Relaxed structures from a DFT study of SiClI2 adsorbed on Si-terminated CoSi2(111)

They can include metastable forms and reference structures, such as a clean host or a free molecule. Learned potentials proposed many of the starting structures, and made any amorphous part.

A slab (ClCo36I2Si73), relaxed in rev-vdW-DF2 with the first 54 atoms held:
112
Lattice="11.3475 0 0 -5.6737 9.8272 0 0 0 27.5" pbc="T T F"
Si 0 2.184 6
Si 3.783 2.184 6
Si 7.565 2.184 6
Si -1.891 5.46 6
Si 1.891 5.46 6
Si 5.674 5.46 6
Si -3.782 8.735 6
Si 0 8.735 6
Si 3.783 8.735 6
Co 1.891 1.092 6.772
Co 5.674 1.092 6.772
Co 9.456 1.092 6.772
Co 0 4.368 6.772
Co 3.783 4.368 6.772
Co 7.565 4.368 6.772
Co -1.891 7.643 6.772
Co 1.891 7.643 6.772
Co 5.674 7.643 6.772
Si 0 0 7.544
Si 3.783 0 7.544
Si 7.565 0 7.544
Si -1.891 3.276 7.544
Si 1.891 3.276 7.544
Si 5.674 3.276 7.544
Si -3.783 6.552 7.544
Si 0 6.552 7.544
Si 3.783 6.552 7.544
Si 1.891 1.092 9.088
Si 5.674 1.092 9.088
Si 9.456 1.092 9.088
Si 0 4.368 9.088
Si 3.783 4.368 9.088
Si 7.565 4.368 9.088
Si -1.891 7.643 9.088
Si 1.891 7.643 9.088
Si 5.674 7.643 9.088
Co 0 0 9.861
Co 3.783 0 9.861
Co 7.565 0 9.861
Co -1.891 3.276 9.861
Co 1.891 3.276 9.861
Co 5.674 3.276 9.861
Co -3.783 6.552 9.861
Co 0 6.552 9.861
Co 3.783 6.552 9.861
Si 0 2.184 10.633
Si 3.783 2.184 10.633
Si 7.565 2.184 10.633
Si -1.891 5.46 10.633
Si 1.891 5.46 10.633
Si 5.674 5.46 10.633
Si -3.782 8.735 10.633
Si 0 8.735 10.633
Si 3.783 8.735 10.633
Si -1.851 3.247 12.196
Si 1.916 3.257 12.191
Si 5.686 3.255 12.196
Si 0.027 6.535 12.186
Si 3.812 6.535 12.186
Si -3.752 6.551 12.195
Si -5.64 9.809 12.19
Si -1.863 9.816 12.188
Si 1.921 9.813 12.186
Co 7.585 2.171 12.93
Co -1.864 5.437 12.93
Co 1.915 5.447 12.927
Co 5.702 5.449 12.93
Co 0.03 8.724 12.928
Co 3.81 8.717 12.927
Co 0.044 2.153 12.964
Co 3.785 2.162 12.959
Co -3.752 8.744 12.964
Si 5.688 1.079 13.71
Si 9.475 1.076 13.692
Si 0.026 4.351 13.706
Si 3.801 4.358 13.699
Si 7.584 4.356 13.705
Si -1.866 7.632 13.683
Si 1.914 7.632 13.697
Si 5.697 7.636 13.712
Si 1.914 1.079 13.8
Si 7.572 2.172 15.242
Si -1.869 5.437 15.241
Si 1.911 5.47 15.23
Si 5.689 5.458 15.243
Si 0.04 8.714 15.232
Si 3.784 8.715 15.233
Si 0.034 2.154 15.284
Si 3.784 2.175 15.277
Si -3.758 8.743 15.287
Co 5.679 1.081 16.015
Co 9.465 1.083 15.981
Co 0.023 4.348 16.008
Co 3.798 4.365 15.995
Co 7.577 4.357 16.013
Co -1.869 7.625 15.965
Co 1.911 7.634 16.009
Co 5.69 7.648 16.017
Co 1.914 1.081 16.279
Si -1.886 3.275 16.676
Si 1.907 3.345 16.678
Si 5.685 3.272 16.685
Si 0.018 6.538 16.682
Si 3.796 6.544 16.704
Si 7.569 6.537 16.666
Si -1.809 9.776 16.687
Si 1.9 9.82 16.693
Si 5.615 9.788 16.7
Si 1.975 1.078 18.523
Cl 3.064 2.573 19.539
I -2.642 8.849 19.632
I -0.252 1.144 19.748

A slab (ClCo36I2Si73), relaxed in rev-vdW-DF2 with the first 54 atoms held:
112
Lattice="11.3475 0 0 -5.6737 9.8272 0 0 0 27.5" pbc="T T F"
Si 0 2.184 6
Si 3.783 2.184 6
Si 7.565 2.184 6
Si -1.891 5.46 6
Si 1.891 5.46 6
Si 5.674 5.46 6
Si -3.782 8.735 6
Si 0 8.735 6
Si 3.783 8.735 6
Co 1.891 1.092 6.772
Co 5.674 1.092 6.772
Co 9.456 1.092 6.772
Co 0 4.368 6.772
Co 3.783 4.368 6.772
Co 7.565 4.368 6.772
Co -1.891 7.643 6.772
Co 1.891 7.643 6.772
Co 5.674 7.643 6.772
Si 0 0 7.544
Si 3.783 0 7.544
Si 7.565 0 7.544
Si -1.891 3.276 7.544
Si 1.891 3.276 7.544
Si 5.674 3.276 7.544
Si -3.783 6.552 7.544
Si 0 6.552 7.544
Si 3.783 6.552 7.544
Si 1.891 1.092 9.088
Si 5.674 1.092 9.088
Si 9.456 1.092 9.088
Si 0 4.368 9.088
Si 3.783 4.368 9.088
Si 7.565 4.368 9.088
Si -1.891 7.643 9.088
Si 1.891 7.643 9.088
Si 5.674 7.643 9.088
Co 0 0 9.861
Co 3.783 0 9.861
Co 7.565 0 9.861
Co -1.891 3.276 9.861
Co 1.891 3.276 9.861
Co 5.674 3.276 9.861
Co -3.783 6.552 9.861
Co 0 6.552 9.861
Co 3.783 6.552 9.861
Si 0 2.184 10.633
Si 3.783 2.184 10.633
Si 7.565 2.184 10.633
Si -1.891 5.46 10.633
Si 1.891 5.46 10.633
Si 5.674 5.46 10.633
Si -3.782 8.735 10.633
Si 0 8.735 10.633
Si 3.783 8.735 10.633
Si 7.595 0.001 12.197
Si -1.863 3.259 12.19
Si 1.922 3.259 12.186
Si 5.706 3.261 12.19
Si -3.754 6.531 12.19
Si 0.016 6.527 12.195
Si 3.825 6.528 12.196
Si -5.646 9.808 12.186
Si -1.858 9.808 12.186
Co 0.028 2.166 12.926
Co 3.811 2.165 12.926
Co 1.919 5.446 12.93
Co -3.754 8.721 12.924
Co 0.032 8.719 12.932
Co 3.807 8.719 12.932
Co 7.592 2.193 12.962
Co -1.885 5.432 12.962
Co 5.719 5.433 12.964
Si 1.914 1.079 13.695
Si 5.697 1.082 13.706
Si 9.479 1.083 13.705
Si 0.021 4.352 13.697
Si 3.806 4.351 13.698
Si -1.87 7.631 13.698
Si 1.914 7.629 13.713
Si 5.699 7.632 13.699
Si 7.587 4.355 13.8
Si 0.038 2.159 15.229
Si 3.787 2.159 15.231
Si 1.913 5.444 15.244
Si -3.761 8.747 15.227
Si 0.023 8.726 15.245
Si 3.802 8.725 15.246
Si 7.586 2.194 15.284
Si -1.888 5.439 15.285
Si 5.711 5.439 15.286
Co 1.91 1.081 16.003
Co 5.694 1.085 16.005
Co 9.475 1.084 16.004
Co 0.018 4.353 15.989
Co 3.803 4.352 15.992
Co -1.875 7.637 15.992
Co 1.91 7.628 16.027
Co 5.696 7.637 15.993
Co 7.583 4.362 16.282
Si -1.813 3.231 16.686
Si 5.627 3.231 16.686
Si 1.905 3.265 16.69
Si 0.012 6.542 16.679
Si 3.798 6.544 16.683
Si -3.766 6.624 16.682
Si -5.658 9.822 16.697
Si -1.877 9.821 16.696
Si 1.906 9.814 16.686
Si 7.577 4.351 18.561
Cl 7.593 2.466 19.508
I 5.621 5.449 19.748
I -1.822 5.475 19.739

A slab (ClCo36I2Si73), relaxed in rev-vdW-DF2 with the first 54 atoms held:
112
Lattice="11.3475 0 0 -5.6737 9.8272 0 0 0 27.5" pbc="T T F"
Si 0 2.184 6
Si 3.783 2.184 6
Si 7.565 2.184 6
Si -1.891 5.46 6
Si 1.891 5.46 6
Si 5.674 5.46 6
Si -3.782 8.735 6
Si 0 8.735 6
Si 3.783 8.735 6
Co 1.891 1.092 6.772
Co 5.674 1.092 6.772
Co 9.456 1.092 6.772
Co 0 4.368 6.772
Co 3.783 4.368 6.772
Co 7.565 4.368 6.772
Co -1.891 7.643 6.772
Co 1.891 7.643 6.772
Co 5.674 7.643 6.772
Si 0 0 7.544
Si 3.783 0 7.544
Si 7.565 0 7.544
Si -1.891 3.276 7.544
Si 1.891 3.276 7.544
Si 5.674 3.276 7.544
Si -3.783 6.552 7.544
Si 0 6.552 7.544
Si 3.783 6.552 7.544
Si 1.891 1.092 9.088
Si 5.674 1.092 9.088
Si 9.456 1.092 9.088
Si 0 4.368 9.088
Si 3.783 4.368 9.088
Si 7.565 4.368 9.088
Si -1.891 7.643 9.088
Si 1.891 7.643 9.088
Si 5.674 7.643 9.088
Co 0 0 9.861
Co 3.783 0 9.861
Co 7.565 0 9.861
Co -1.891 3.276 9.861
Co 1.891 3.276 9.861
Co 5.674 3.276 9.861
Co -3.783 6.552 9.861
Co 0 6.552 9.861
Co 3.783 6.552 9.861
Si 0 2.184 10.633
Si 3.783 2.184 10.633
Si 7.565 2.184 10.633
Si -1.891 5.46 10.633
Si 1.891 5.46 10.633
Si 5.674 5.46 10.633
Si -3.782 8.735 10.633
Si 0 8.735 10.633
Si 3.783 8.735 10.633
Si 3.794 0.009 12.189
Si -1.882 3.262 12.187
Si 1.912 3.264 12.18
Si 5.669 3.26 12.18
Si 3.79 6.548 12.17
Si 0.027 6.557 12.189
Si 7.556 6.554 12.188
Si -5.661 9.826 12.176
Si 1.899 9.826 12.176
Co 0.022 2.173 12.948
Co 7.56 2.171 12.947
Co -1.881 5.464 12.911
Co 3.792 8.728 12.917
Co 3.789 2.175 13.005
Co 1.924 5.447 12.951
Co 5.656 5.446 12.95
Co -3.776 8.748 12.953
Co 0.015 8.75 12.955
Si 9.462 1.081 13.693
Si 0.007 4.367 13.678
Si 7.571 4.367 13.675
Si -1.884 7.648 13.696
Si 1.904 7.646 13.699
Si 5.673 7.646 13.697
Si 1.891 1.09 13.765
Si 5.683 1.091 13.765
Si 3.787 4.355 13.755
Si -0.029 2.172 15.234
Si 7.589 2.173 15.234
Si -1.892 5.48 15.201
Si 1.911 5.496 15.234
Si 5.648 5.497 15.233
Si 3.78 8.726 15.198
Si 3.779 2.192 15.289
Si -3.814 8.742 15.253
Si 0.029 8.744 15.254
Co 9.453 1.1 16.019
Co -0.015 4.397 15.973
Co 7.574 4.4 15.97
Co -1.893 7.644 16.014
Co 1.897 7.64 16.025
Co 5.662 7.64 16.022
Co 1.886 1.113 16.158
Co 5.67 1.115 16.157
Co 3.778 4.349 16.269
Si -1.897 3.309 16.643
Si 1.768 3.353 16.594
Si 5.789 3.357 16.593
Si -1.897 9.745 16.58
Si -3.782 6.559 16.67
Si -0.009 6.556 16.672
Si 3.779 6.617 16.735
Si 1.964 9.78 16.667
Si 5.589 9.777 16.67
Si 3.783 3.753 18.332
I 1.804 1.541 18.792
I 5.739 1.535 18.795
Cl 3.792 4.735 20.151

A slab (ClCo36I2Si73), relaxed in rev-vdW-DF2 with the first 54 atoms held:
112
Lattice="11.3475 0 0 -5.6737 9.8272 0 0 0 27.5" pbc="T T F"
Si 0 2.184 6
Si 3.783 2.184 6
Si 7.565 2.184 6
Si -1.891 5.46 6
Si 1.891 5.46 6
Si 5.674 5.46 6
Si -3.782 8.735 6
Si 0 8.735 6
Si 3.783 8.735 6
Co 1.891 1.092 6.772
Co 5.674 1.092 6.772
Co 9.456 1.092 6.772
Co 0 4.368 6.772
Co 3.783 4.368 6.772
Co 7.565 4.368 6.772
Co -1.891 7.643 6.772
Co 1.891 7.643 6.772
Co 5.674 7.643 6.772
Si 0 0 7.544
Si 3.783 0 7.544
Si 7.565 0 7.544
Si -1.891 3.276 7.544
Si 1.891 3.276 7.544
Si 5.674 3.276 7.544
Si -3.783 6.552 7.544
Si 0 6.552 7.544
Si 3.783 6.552 7.544
Si 1.891 1.092 9.088
Si 5.674 1.092 9.088
Si 9.456 1.092 9.088
Si 0 4.368 9.088
Si 3.783 4.368 9.088
Si 7.565 4.368 9.088
Si -1.891 7.643 9.088
Si 1.891 7.643 9.088
Si 5.674 7.643 9.088
Co 0 0 9.861
Co 3.783 0 9.861
Co 7.565 0 9.861
Co -1.891 3.276 9.861
Co 1.891 3.276 9.861
Co 5.674 3.276 9.861
Co -3.783 6.552 9.861
Co 0 6.552 9.861
Co 3.783 6.552 9.861
Si 0 2.184 10.633
Si 3.783 2.184 10.633
Si 7.565 2.184 10.633
Si -1.891 5.46 10.633
Si 1.891 5.46 10.633
Si 5.674 5.46 10.633
Si -3.782 8.735 10.633
Si 0 8.735 10.633
Si 3.783 8.735 10.633
Si -1.859 3.256 12.192
Si 1.922 3.258 12.178
Si 5.705 3.259 12.194
Si -3.751 6.533 12.188
Si 0.033 6.533 12.192
Si 3.817 6.532 12.193
Si -5.64 9.807 12.193
Si -1.861 9.809 12.194
Si 1.924 9.808 12.191
Co 0.028 2.164 12.949
Co 3.811 2.167 12.947
Co 7.593 2.167 12.943
Co -1.868 5.446 12.928
Co 1.923 5.445 12.949
Co 5.71 5.447 12.932
Co -3.754 8.71 12.932
Co 0.028 8.72 12.943
Co 3.812 8.718 12.944
Si 1.916 1.072 13.69
Si 5.697 1.078 13.707
Si 9.478 1.078 13.704
Si 0.019 4.356 13.683
Si 3.812 4.356 13.69
Si 7.59 4.354 13.713
Si -1.867 7.628 13.713
Si 1.914 7.632 13.704
Si 5.698 7.629 13.718
Si -1.879 5.452 15.241
Si 5.71 5.452 15.244
Si -3.758 8.708 15.244
Si 0.025 2.169 15.276
Si 3.805 2.171 15.273
Si 7.588 2.174 15.261
Si 1.916 5.445 15.276
Si 0.019 8.72 15.261
Si 3.811 8.719 15.262
Co 1.914 1.061 15.972
Co 5.694 1.08 16.011
Co 9.476 1.078 16.005
Co 0.008 4.363 15.962
Co 3.82 4.364 15.972
Co 7.589 4.36 16.023
Co -1.873 7.626 16.023
Co 1.913 7.633 16.005
Co 5.7 7.628 16.03
Si -1.87 3.275 16.674
Si 1.906 3.267 16.686
Si 5.691 3.274 16.677
Si -3.765 6.541 16.717
Si 0.011 6.533 16.674
Si 3.803 6.536 16.678
Si -5.65 9.817 16.678
Si -1.881 9.813 16.677
Si 1.906 9.819 16.681
Si 1.929 3.256 19.038
Cl 3.611 2.289 19.781
I -0.05 2.081 19.974
I 1.951 5.558 19.972

A slab (ClCo36I2Si73), relaxed in rev-vdW-DF2 with the first 54 atoms held:
112
Lattice="11.3475 0 0 -5.6737 9.8272 0 0 0 27.5" pbc="T T F"
Si 0 2.184 6
Si 3.783 2.184 6
Si 7.565 2.184 6
Si -1.891 5.46 6
Si 1.891 5.46 6
Si 5.674 5.46 6
Si -3.782 8.735 6
Si 0 8.735 6
Si 3.783 8.735 6
Co 1.891 1.092 6.772
Co 5.674 1.092 6.772
Co 9.456 1.092 6.772
Co 0 4.368 6.772
Co 3.783 4.368 6.772
Co 7.565 4.368 6.772
Co -1.891 7.643 6.772
Co 1.891 7.643 6.772
Co 5.674 7.643 6.772
Si 0 0 7.544
Si 3.783 0 7.544
Si 7.565 0 7.544
Si -1.891 3.276 7.544
Si 1.891 3.276 7.544
Si 5.674 3.276 7.544
Si -3.783 6.552 7.544
Si 0 6.552 7.544
Si 3.783 6.552 7.544
Si 1.891 1.092 9.088
Si 5.674 1.092 9.088
Si 9.456 1.092 9.088
Si 0 4.368 9.088
Si 3.783 4.368 9.088
Si 7.565 4.368 9.088
Si -1.891 7.643 9.088
Si 1.891 7.643 9.088
Si 5.674 7.643 9.088
Co 0 0 9.861
Co 3.783 0 9.861
Co 7.565 0 9.861
Co -1.891 3.276 9.861
Co 1.891 3.276 9.861
Co 5.674 3.276 9.861
Co -3.783 6.552 9.861
Co 0 6.552 9.861
Co 3.783 6.552 9.861
Si 0 2.184 10.633
Si 3.783 2.184 10.633
Si 7.565 2.184 10.633
Si -1.891 5.46 10.633
Si 1.891 5.46 10.633
Si 5.674 5.46 10.633
Si -3.782 8.735 10.633
Si 0 8.735 10.633
Si 3.783 8.735 10.633
Si -1.857 3.256 12.193
Si 1.921 3.256 12.193
Si 5.706 3.257 12.191
Si -3.749 6.532 12.193
Si 0.031 6.533 12.178
Si 3.815 6.534 12.193
Si -5.64 9.808 12.188
Si -1.86 9.807 12.193
Si 1.925 9.809 12.193
Co 0.028 2.158 12.932
Co 3.811 2.166 12.942
Co 7.595 2.168 12.945
Co -1.863 5.44 12.947
Co 1.92 5.442 12.948
Co 5.704 5.442 12.943
Co -3.76 8.721 12.931
Co 0.029 8.72 12.948
Co 3.82 8.724 12.93
Si 1.915 1.077 13.716
Si 5.697 1.08 13.704
Si 9.48 1.077 13.716
Si 0.024 4.348 13.69
Si 3.808 4.353 13.701
Si 7.588 4.354 13.711
Si -1.872 7.631 13.689
Si 1.921 7.632 13.684
Si 5.698 7.63 13.714
Si 0.023 2.156 15.245
Si -3.771 8.727 15.245
Si 3.818 8.728 15.241
Si 3.803 2.167 15.26
Si 7.595 2.169 15.263
Si -1.866 5.446 15.273
Si 1.914 5.445 15.276
Si 5.701 5.45 15.262
Si 0.023 8.72 15.276
Co 1.909 1.076 16.026
Co 5.696 1.082 16.004
Co 9.482 1.075 16.027
Co 0.021 4.337 15.973
Co 3.807 4.354 16
Co 7.588 4.355 16.016
Co -1.885 7.638 15.97
Co 1.928 7.639 15.963
Co 5.694 7.636 16.024
Si -1.868 3.262 16.679
Si 1.901 3.265 16.676
Si 5.69 3.267 16.681
Si -3.766 6.549 16.68
Si 0.021 6.543 16.686
Si 3.795 6.55 16.673
Si -5.657 9.817 16.718
Si -1.879 9.811 16.678
Si 1.913 9.809 16.674
Si 0.017 6.535 19.039
Cl -1.662 5.57 19.79
I 2 5.363 19.967
I 0.003 8.839 19.971
